Relaxed surfaces of CrMgCoO4 (Imma)

Miller indices refer to the conventional cell with roughly a = 5.8 Å, b = 5.8 Å, c = 8.2 Å. A slab's termination, or an adsorbate's site, needn't be the most stable one. Unless it was free, the lattice is the bulk crystal's, which may come from another functional.

A (110) slab (8 Co, 8 Cr, 8 Mg and 32 O atoms), relaxed in r2SCAN:
56
Lattice="0 8.2013 0 -8.2247 0 0 0 0 22.5213" pbc="T T F"
Mg -2.361 0.288 6.702
O -6.441 1.914 6.821
O -2.254 6.249 6.795
O -0.089 0.171 6.884
O -1.975 2.219 6.914
O -3.972 4.356 6.915
Cr -6.309 0.027 7.036
Cr -2.074 4.228 7.003
O -4.285 8.123 6.991
Co -0.033 2.099 7.05
O -0.112 3.995 7.142
Co -4.157 6.182 7.056
O -6.055 6.263 7.123
Mg -5.256 3.144 7.748
Mg -0.854 6.935 7.963
Co -4.145 0.07 8.927
O -2.195 0.115 8.854
Cr -2.106 2.113 8.942
O -0.152 2.195 8.939
O -1.932 4.083 8.899
O -6.068 8.133 8.93
O -4.075 1.995 8.999
Co -0.011 4.087 9.045
Cr -6.155 6.129 9.045
O -4.202 6.358 8.957
O -6.31 4.151 9.126
O -8.094 5.969 9.224
Mg -7.226 1.052 10.007
Mg -3.113 5.124 10.01
O -3.982 0.206 10.794
O -2.198 2.024 10.892
Cr -2.042 0.046 10.973
Co -4.124 2.089 10.973
O -8.187 4.18 11.018
O -6.044 2.092 11.119
O -4.264 3.981 11.077
Cr -6.217 4.062 11.076
Co -0.033 6.106 11.091
O -1.956 6.243 11.088
O -0.09 8.019 11.06
O -6.307 6.06 11.164
Mg -4.968 7.441 12.053
Mg -1.143 3.032 12.269
O -4.224 2.181 12.876
O -1.943 8.113 12.896
Cr -6.186 1.948 13.015
Co -4.145 4.077 12.966
Cr -2.197 6.149 12.981
O -0.173 6.255 13.027
Co -0.044 8.195 12.961
O -8.084 1.821 13.101
O -6.087 3.957 13.105
O -4.201 6.005 13.131
O -2.328 4.261 13.196
O -6.368 8.129 13.222
Mg -6.474 5.887 13.316

A (110) slab with CO added as an adsorbate (1 C, 8 Co, 8 Cr, 8 Mg and 33 O atoms), relaxed in r2SCAN with the first 15 atoms held:
58
Lattice="0 8.2013 0 -8.2247 0 0 0 0 22.5213" pbc="T T F"
Mg -2.361 0.288 6.702
O -6.441 1.914 6.821
O -2.254 6.249 6.795
O -0.089 0.171 6.884
O -1.975 2.219 6.914
O -3.972 4.356 6.915
Cr -6.309 0.027 7.036
Cr -2.074 4.228 7.003
O -4.285 8.123 6.991
Co -0.033 2.099 7.05
O -0.112 3.995 7.142
Co -4.157 6.182 7.056
O -6.055 6.263 7.123
Mg -5.256 3.144 7.748
Mg -0.854 6.935 7.963
O -2.194 0.109 8.881
Cr -2.099 2.115 8.945
O -0.146 2.182 8.947
O -1.939 4.084 8.905
O -4.2 6.362 8.945
O -6.065 8.131 8.921
Co -4.154 0.057 8.973
O -4.075 1.984 9.037
Co -0.009 4.082 9.036
Cr -6.15 6.128 9.042
O -6.31 4.143 9.103
O -8.099 5.958 9.197
Mg -7.177 1.046 10.021
Mg -3.118 5.162 10.018
Cr -2.038 0.044 10.944
O -3.985 0.195 10.905
O -2.192 2.02 10.9
Co -4.115 2.09 10.977
Cr -6.201 4.092 11.048
O -8.175 4.192 10.999
O -6.338 6.034 11.044
O -6.028 2.127 11.121
O -4.233 3.989 11.088
Co -0.01 6.116 11.06
O -1.932 6.255 11.09
O -0.083 8.043 11.059
Mg -1.112 3.073 12.21
Co -8.211 0.043 12.949
O -4.223 2.154 12.92
O -1.988 8.12 12.925
Mg -4.139 0.029 12.953
Cr -6.223 2.065 13
Co -4.098 4.143 12.977
Cr -2.085 6.124 12.977
Mg -6.187 6.182 13.015
O -0.058 6.323 12.988
O -8.095 1.875 13.1
O -6.018 4.08 13.063
O -6.269 0.066 13.241
O -2.276 4.261 13.208
O -4.079 6.109 13.183
C -3.56 0.575 15.208
O -3.078 1.038 16.113

A (110) slab with CO added as an adsorbate (1 C, 8 Co, 8 Cr, 8 Mg and 33 O atoms), relaxed in r2SCAN with the first 15 atoms held:
58
Lattice="0 8.2013 0 -8.2247 0 0 0 0 22.5213" pbc="T T F"
Mg -2.361 0.288 6.702
O -6.441 1.914 6.821
O -2.254 6.249 6.795
O -0.089 0.171 6.884
O -1.975 2.219 6.914
O -3.972 4.356 6.915
Cr -6.309 0.027 7.036
Cr -2.074 4.228 7.003
O -4.285 8.123 6.991
Co -0.033 2.099 7.05
O -0.112 3.995 7.142
Co -4.157 6.182 7.056
O -6.055 6.263 7.123
Mg -5.256 3.144 7.748
Mg -0.854 6.935 7.963
Co -4.144 0.07 8.925
O -2.187 0.113 8.855
Cr -2.1 2.11 8.94
O -0.147 2.194 8.943
O -1.93 4.082 8.898
O -6.072 8.137 8.933
O -4.069 1.992 8.993
Co -0.01 4.091 9.044
Cr -6.157 6.133 9.045
O -4.204 6.359 8.956
O -6.311 4.158 9.119
O -8.094 5.982 9.233
Mg -7.251 1.028 10.035
Mg -3.114 5.124 10.001
O -3.978 0.201 10.79
O -2.198 2.017 10.89
Cr -2.035 0.042 10.986
Co -4.121 2.082 10.961
O -8.186 4.185 11.012
O -6.039 2.09 11.094
O -4.263 3.976 11.069
Cr -6.217 4.057 11.065
Co -0.033 6.112 11.108
O -1.956 6.238 11.088
O -6.309 6.055 11.168
O -0.081 8.032 11.163
Mg -4.975 7.43 12.035
Mg -1.143 3.038 12.241
O -4.231 2.165 12.863
O -1.992 8.086 12.898
Cr -6.191 1.926 12.983
Co -4.158 4.056 12.958
Cr -2.221 6.114 12.972
O -0.189 6.223 13.033
O -8.086 1.839 13.067
O -6.092 3.941 13.092
O -4.213 5.987 13.123
Co -0.095 8.16 13.117
O -2.339 4.238 13.195
O -6.356 8.123 13.215
Mg -6.472 5.874 13.302
C -0.28 0.148 14.848
O -0.432 0.346 15.957

A (110) slab with CO added as an adsorbate (1 C, 8 Co, 8 Cr, 8 Mg and 33 O atoms), relaxed in r2SCAN with the first 15 atoms held:
58
Lattice="0 8.2013 0 -8.2247 0 0 0 0 22.5213" pbc="T T F"
Mg -2.361 0.288 6.702
O -6.441 1.914 6.821
O -2.254 6.249 6.795
O -0.089 0.171 6.884
O -1.975 2.219 6.914
O -3.972 4.356 6.915
Cr -6.309 0.027 7.036
Cr -2.074 4.228 7.003
O -4.285 8.123 6.991
Co -0.033 2.099 7.05
O -0.112 3.995 7.142
Co -4.157 6.182 7.056
O -6.055 6.263 7.123
Mg -5.256 3.144 7.748
Mg -0.854 6.935 7.963
Co -4.151 0.059 8.898
O -2.178 0.103 8.874
O -4.054 1.966 8.862
Cr -2.115 2.126 8.927
O -1.933 4.097 8.909
O -4.204 6.34 8.949
O -6.076 8.14 8.934
O -0.14 2.205 8.951
Co -0.006 4.101 9.054
Cr -6.15 6.134 9.064
O -6.303 4.15 9.16
O -8.096 5.995 9.252
Mg -7.206 1.071 10.047
Mg -3.135 5.123 10.039
O -4.007 0.17 10.744
Cr -2.091 0.077 10.898
O -2.159 2.026 10.9
Co -4.125 2.077 10.947
O -8.176 4.225 11.03
O -4.25 3.948 11.123
Cr -6.196 4.065 11.12
Co -0.055 6.146 11.123
O -2.005 6.291 11.14
O -0.146 8.073 11.124
O -6.328 6.076 11.211
O -6.044 2.05 11.274
Mg -1.109 3.129 12.206
Mg -4.95 7.66 12.227
O -2.144 0.068 12.968
Co -0.126 0.053 13.023
Co -4.143 4.189 12.999
Cr -2.278 6.129 13.032
O -8.136 1.885 13.135
O -0.25 6.33 13.062
Cr -6.298 1.942 13.153
O -6.091 3.924 13.164
O -2.304 4.306 13.183
O -4.134 1.095 13.292
Mg -6.485 5.899 13.321
O -4.255 6.182 13.287
O -6.545 8.131 13.301
C -2.947 0.928 13.783
O -2.46 1.383 14.783

A (110) slab with CO added as an adsorbate (1 C, 8 Co, 8 Cr, 8 Mg and 33 O atoms), relaxed in r2SCAN with the first 15 atoms held:
58
Lattice="0 8.2013 0 -8.2247 0 0 0 0 22.5213" pbc="T T F"
Mg -2.361 0.288 6.702
O -6.441 1.914 6.821
O -2.254 6.249 6.795
O -0.089 0.171 6.884
O -1.975 2.219 6.914
O -3.972 4.356 6.915
Cr -6.309 0.027 7.036
Cr -2.074 4.228 7.003
O -4.285 8.123 6.991
Co -0.033 2.099 7.05
O -0.112 3.995 7.142
Co -4.157 6.182 7.056
O -6.055 6.263 7.123
Mg -5.256 3.144 7.748
Mg -0.854 6.935 7.963
O -2.186 0.107 8.878
Cr -2.094 2.113 8.942
O -1.938 4.083 8.905
O -4.202 6.362 8.944
O -6.068 8.135 8.923
Co -4.154 0.058 8.964
O -4.07 1.986 9.028
O -0.141 2.182 8.95
Co -0.008 4.087 9.036
Cr -6.153 6.133 9.044
O -6.31 4.15 9.099
O -8.1 5.972 9.211
Mg -3.121 5.158 10.012
Mg -7.201 1.018 10.05
Cr -2.032 0.038 10.944
O -3.986 0.189 10.881
O -2.195 2.013 10.896
Co -4.116 2.084 10.965
Cr -6.203 4.087 11.041
O -8.176 4.195 10.996
O -6.025 2.123 11.097
O -4.233 3.982 11.087
O -6.339 6.03 11.051
Co -0.011 6.122 11.081
O -1.934 6.247 11.09
O -0.074 8.059 11.167
Mg -1.116 3.069 12.195
Mg -4.165 0.01 12.877
O -4.233 2.12 12.911
O -2.03 8.091 12.918
Cr -6.231 2.04 12.972
Co -4.111 4.115 12.976
Cr -2.113 6.092 12.971
Mg -6.193 6.164 13.015
O -0.081 6.278 13.002
Co -0.052 0 13.11
O -8.098 1.89 13.085
O -6.025 4.06 13.055
O -6.242 0.052 13.236
O -2.291 4.237 13.206
O -4.094 6.102 13.183
C -0.156 0.128 14.863
O -0.237 0.261 15.988

A (110) slab with H2O added as an adsorbate (8 Co, 8 Cr, 2 H, 8 Mg and 33 O atoms), relaxed in r2SCAN with the first 15 atoms held:
59
Lattice="0 8.2013 0 -8.2247 0 0 0 0 22.5213" pbc="T T F"
Mg -2.361 0.288 6.702
O -6.441 1.914 6.821
O -2.254 6.249 6.795
O -0.089 0.171 6.884
O -1.975 2.219 6.914
O -3.972 4.356 6.915
Cr -6.309 0.027 7.036
Cr -2.074 4.228 7.003
O -4.285 8.123 6.991
Co -0.033 2.099 7.05
O -0.112 3.995 7.142
Co -4.157 6.182 7.056
O -6.055 6.263 7.123
Mg -5.256 3.144 7.748
Mg -0.854 6.935 7.963
O -2.194 0.107 8.887
Cr -2.1 2.115 8.946
O -0.147 2.183 8.946
O -1.94 4.085 8.906
O -4.2 6.361 8.945
O -6.064 8.13 8.921
Co -4.154 0.056 8.978
O -4.076 1.982 9.038
Co -0.009 4.083 9.034
Cr -6.15 6.128 9.041
O -6.31 4.143 9.1
O -8.098 5.958 9.196
Mg -7.177 1.046 10.017
Mg -3.116 5.166 10.019
Cr -2.039 0.046 10.948
O -3.985 0.196 10.919
O -2.192 2.02 10.9
Co -4.116 2.09 10.977
Cr -6.2 4.094 11.043
O -8.172 4.194 10.995
O -6.337 6.035 11.041
O -6.029 2.129 11.115
O -4.233 3.989 11.08
Co -0.008 6.117 11.058
O -1.929 6.257 11.093
O -0.082 8.043 11.056
Mg -1.106 3.077 12.199
Co -8.195 0.04 12.945
O -4.228 2.165 12.916
O -1.962 8.121 12.936
Mg -4.16 0.028 12.998
Cr -6.227 2.072 12.992
Co -4.098 4.148 12.966
Cr -2.08 6.116 12.978
Mg -6.18 6.181 13.012
O -0.048 6.32 12.987
O -8.099 1.876 13.103
O -6.019 4.084 13.059
O -6.268 0.071 13.238
O -2.273 4.254 13.206
O -4.071 6.101 13.163
H -2.626 0.495 14.651
O -3.517 0.398 15.039
H -3.774 1.301 15.255

A (110) slab with H2O added as an adsorbate (8 Co, 8 Cr, 2 H, 8 Mg and 33 O atoms), relaxed in r2SCAN with the first 15 atoms held:
59
Lattice="0 8.2013 0 -8.2247 0 0 0 0 22.5213" pbc="T T F"
Mg -2.361 0.288 6.702
O -6.441 1.914 6.821
O -2.254 6.249 6.795
O -0.089 0.171 6.884
O -1.975 2.219 6.914
O -3.972 4.356 6.915
Cr -6.309 0.027 7.036
Cr -2.074 4.228 7.003
O -4.285 8.123 6.991
Co -0.033 2.099 7.05
O -0.112 3.995 7.142
Co -4.157 6.182 7.056
O -6.055 6.263 7.123
Mg -5.256 3.144 7.748
Mg -0.854 6.935 7.963
O -2.194 0.112 8.877
Cr -2.1 2.117 8.946
O -0.146 2.183 8.948
O -1.94 4.086 8.908
O -4.197 6.36 8.947
O -6.064 8.131 8.921
Co -4.154 0.06 8.968
O -4.075 1.996 9.045
Co -0.006 4.083 9.034
Cr -6.147 6.127 9.043
O -6.299 4.144 9.105
O -8.094 5.958 9.194
Mg -7.177 1.045 10.021
Mg -3.138 5.139 10.034
Cr -2.039 0.04 10.936
O -3.988 0.193 10.887
O -2.193 2.015 10.903
Co -4.116 2.09 10.993
O -8.176 4.192 10.991
O -6.34 6.034 11.045
O -6.03 2.122 11.127
Cr -6.204 4.087 11.056
Co -0.013 6.115 11.055
O -1.938 6.249 11.079
O -0.088 8.042 11.059
O -4.22 4 11.18
Mg -1.104 3.071 12.195
Mg -4.153 0.013 12.894
O -4.238 2.104 12.933
O -2.017 8.11 12.921
Co 0 0.036 12.952
Cr -6.231 2.052 13.007
Cr -2.091 6.121 12.963
Mg -6.196 6.171 13.01
O -0.071 6.318 12.984
O -8.105 1.866 13.103
O -6.042 4.064 13.051
Co -4.122 4.084 13.075
O -6.274 0.052 13.246
O -2.236 4.251 13.227
O -4.087 6.137 13.255
H -2.993 3.953 14.913
O -3.964 4.021 15.068
H -4.097 4.961 15.262

A (110) slab with H2O added as an adsorbate (8 Co, 8 Cr, 2 H, 8 Mg and 33 O atoms), relaxed in r2SCAN with the first 15 atoms held:
59
Lattice="0 8.2013 0 -8.2247 0 0 0 0 22.5213" pbc="T T F"
Mg -2.361 0.288 6.702
O -6.441 1.914 6.821
O -2.254 6.249 6.795
O -0.089 0.171 6.884
O -1.975 2.219 6.914
O -3.972 4.356 6.915
Cr -6.309 0.027 7.036
Cr -2.074 4.228 7.003
O -4.285 8.123 6.991
Co -0.033 2.099 7.05
O -0.112 3.995 7.142
Co -4.157 6.182 7.056
O -6.055 6.263 7.123
Mg -5.256 3.144 7.748
Mg -0.854 6.935 7.963
O -2.194 0.107 8.875
Cr -2.099 2.113 8.944
O -0.145 2.183 8.95
O -1.94 4.085 8.908
O -4.199 6.361 8.944
O -6.063 8.132 8.92
Co -4.153 0.057 8.969
O -4.075 1.988 9.045
Co -0.008 4.086 9.033
Cr -6.151 6.132 9.044
O -6.304 4.146 9.099
O -8.098 5.961 9.196
Mg -7.173 1.044 10.021
Mg -3.1 5.188 10.037
Cr -2.037 0.011 10.949
O -3.991 0.192 10.892
O -2.196 2.009 10.895
Co -4.11 2.087 10.987
Cr -6.192 4.1 11.035
O -8.163 4.195 10.995
O -6.328 6.037 11.046
O -6.026 2.132 11.123
O -4.205 3.986 11.119
Co -0.012 6.125 11.067
O -1.93 6.249 11.128
O -0.082 8.054 11.072
Mg -1.065 3.03 12.138
Mg -4.148 0.001 12.895
O -4.24 2.13 12.945
O -2.015 8.139 12.929
Co -8.217 0.043 12.965
Cr -6.226 2.047 13.004
Co -4.15 4.128 13.005
Mg -6.199 6.185 13.032
O -0.038 6.336 12.967
O -8.096 1.878 13.109
O -6.018 4.08 13.051
O -6.253 0.068 13.239
O -4.109 6.069 13.21
Cr -2.043 6.199 13.163
O -2.225 4.151 13.265
H -2.051 4.239 14.228
O -1.877 5.996 15.043
H -2.662 6.231 15.544

A (110) slab with H2O added as an adsorbate (8 Co, 8 Cr, 2 H, 8 Mg and 33 O atoms), relaxed in r2SCAN with the first 15 atoms held:
59
Lattice="0 8.2013 0 -8.2247 0 0 0 0 22.5213" pbc="T T F"
Mg -2.361 0.288 6.702
O -6.441 1.914 6.821
O -2.254 6.249 6.795
O -0.089 0.171 6.884
O -1.975 2.219 6.914
O -3.972 4.356 6.915
Cr -6.309 0.027 7.036
Cr -2.074 4.228 7.003
O -4.285 8.123 6.991
Co -0.033 2.099 7.05
O -0.112 3.995 7.142
Co -4.157 6.182 7.056
O -6.055 6.263 7.123
Mg -5.256 3.144 7.748
Mg -0.854 6.935 7.963
O -2.192 0.106 8.878
Cr -2.099 2.115 8.944
O -0.146 2.184 8.947
O -1.94 4.085 8.907
O -4.199 6.36 8.945
O -6.064 8.131 8.921
Co -4.153 0.057 8.965
O -4.075 1.986 9.033
Co -0.01 4.084 9.037
Cr -6.151 6.129 9.044
O -6.31 4.145 9.104
O -8.102 5.961 9.204
Mg -7.179 1.046 10.02
Mg -3.104 5.174 10.031
Cr -2.034 0.031 10.946
O -3.986 0.193 10.884
O -2.194 2.015 10.895
Co -4.115 2.09 10.971
Cr -6.199 4.095 11.047
O -8.172 4.194 11.003
O -6.333 6.037 11.047
O -6.028 2.129 11.118
O -4.229 3.989 11.089
Co -0.011 6.12 11.07
O -1.937 6.251 11.128
O -0.081 8.048 11.07
Mg -1.116 3.07 12.199
Mg -4.148 0.025 12.876
O -4.226 2.138 12.921
O -2.008 8.136 12.931
Co -8.212 0.055 12.96
Cr -6.219 2.069 12.998
Co -4.092 4.141 12.976
Mg -6.187 6.185 13.019
O -0.046 6.335 12.991
O -8.092 1.886 13.105
O -6.012 4.082 13.065
Cr -2.052 6.158 13.072
O -6.254 0.073 13.248
O -2.271 4.238 13.23
O -4.096 6.123 13.234
H -1.97 5.02 15.089
O -2.037 5.989 15.195
H -2.978 6.131 15.369

A (110) slab with H2O added as an adsorbate (8 Co, 8 Cr, 2 H, 8 Mg and 33 O atoms), relaxed in r2SCAN with the first 15 atoms held:
59
Lattice="0 8.2013 0 -8.2247 0 0 0 0 22.5213" pbc="T T F"
Mg -2.361 0.288 6.702
O -6.441 1.914 6.821
O -2.254 6.249 6.795
O -0.089 0.171 6.884
O -1.975 2.219 6.914
O -3.972 4.356 6.915
Cr -6.309 0.027 7.036
Cr -2.074 4.228 7.003
O -4.285 8.123 6.991
Co -0.033 2.099 7.05
O -0.112 3.995 7.142
Co -4.157 6.182 7.056
O -6.055 6.263 7.123
Mg -5.256 3.144 7.748
Mg -0.854 6.935 7.963
O -2.188 0.108 8.878
Cr -2.097 2.115 8.944
O -0.144 2.183 8.949
O -1.938 4.084 8.906
O -4.2 6.361 8.945
O -6.067 8.133 8.923
Co -4.154 0.058 8.965
O -4.073 1.986 9.032
Co -0.009 4.086 9.036
Cr -6.151 6.131 9.044
O -6.309 4.147 9.102
O -8.099 5.969 9.207
Mg -7.195 1.027 10.036
Mg -3.118 5.16 10.018
Cr -2.036 0.038 10.944
O -3.989 0.19 10.883
O -2.195 2.016 10.898
Co -4.117 2.085 10.97
Cr -6.202 4.088 11.045
O -8.174 4.193 10.997
O -6.336 6.033 11.05
O -6.031 2.121 11.109
O -4.233 3.983 11.09
Co -0.01 6.12 11.076
O -1.933 6.248 11.095
O -0.076 8.059 11.14
Mg -1.109 3.07 12.202
Mg -4.15 0.014 12.886
O -4.231 2.128 12.918
O -2.033 8.102 12.92
Co -0.04 0.008 13.039
Cr -6.225 2.052 12.986
Co -4.101 4.126 12.979
Cr -2.096 6.11 12.983
Mg -6.19 6.169 13.014
O -0.072 6.296 12.996
O -8.107 1.893 13.141
O -6.02 4.066 13.06
O -2.281 4.243 13.213
O -4.088 6.103 13.19
O -6.228 0.056 13.3
O -0.1 0.149 15.039
H -0.27 1.109 14.962
H -7.359 0.099 15.148

A (110) slab (8 Co, 8 Cr, 8 Mg and 32 O atoms), relaxed in r2SCAN with the first 15 atoms held:
56
Lattice="0 8.2013 0 -8.2247 0 0 0 0 22.5213" pbc="T T F"
Mg -2.361 0.288 6.702
O -6.441 1.914 6.821
O -2.254 6.249 6.795
O -0.089 0.171 6.884
O -1.975 2.219 6.914
O -3.972 4.356 6.915
Cr -6.309 0.027 7.036
Cr -2.074 4.228 7.003
O -4.285 8.123 6.991
Co -0.033 2.099 7.05
O -0.112 3.995 7.142
Co -4.157 6.182 7.056
O -6.055 6.263 7.123
Mg -5.256 3.144 7.748
Mg -0.854 6.935 7.963
O -2.193 0.109 8.877
Cr -2.099 2.116 8.944
O -0.145 2.183 8.947
O -1.939 4.085 8.906
O -4.199 6.362 8.945
O -6.064 8.131 8.921
Co -4.154 0.059 8.965
O -4.075 1.988 9.034
Co -0.009 4.082 9.037
Cr -6.15 6.128 9.044
O -6.309 4.143 9.106
O -8.099 5.959 9.2
Mg -7.179 1.046 10.023
Mg -3.119 5.16 10.02
Cr -2.035 0.042 10.94
O -3.985 0.195 10.885
O -2.193 2.019 10.898
Co -4.116 2.089 10.975
O -8.175 4.191 11.001
O -6.338 6.034 11.049
O -6.028 2.126 11.122
O -4.232 3.987 11.094
Cr -6.202 4.091 11.052
Co -0.011 6.116 11.063
O -1.933 6.253 11.093
O -0.084 8.043 11.063
Mg -1.116 3.071 12.214
Mg -4.147 0.023 12.888
O -4.225 2.133 12.924
O -2.012 8.12 12.923
Co -8.215 0.045 12.955
Cr -6.219 2.063 13.003
Co -4.095 4.139 12.984
Cr -2.087 6.129 12.981
Mg -6.19 6.176 13.025
O -0.063 6.325 12.992
O -8.092 1.873 13.097
O -6.016 4.076 13.066
O -6.256 0.063 13.243
O -2.278 4.262 13.207
O -4.083 6.118 13.188
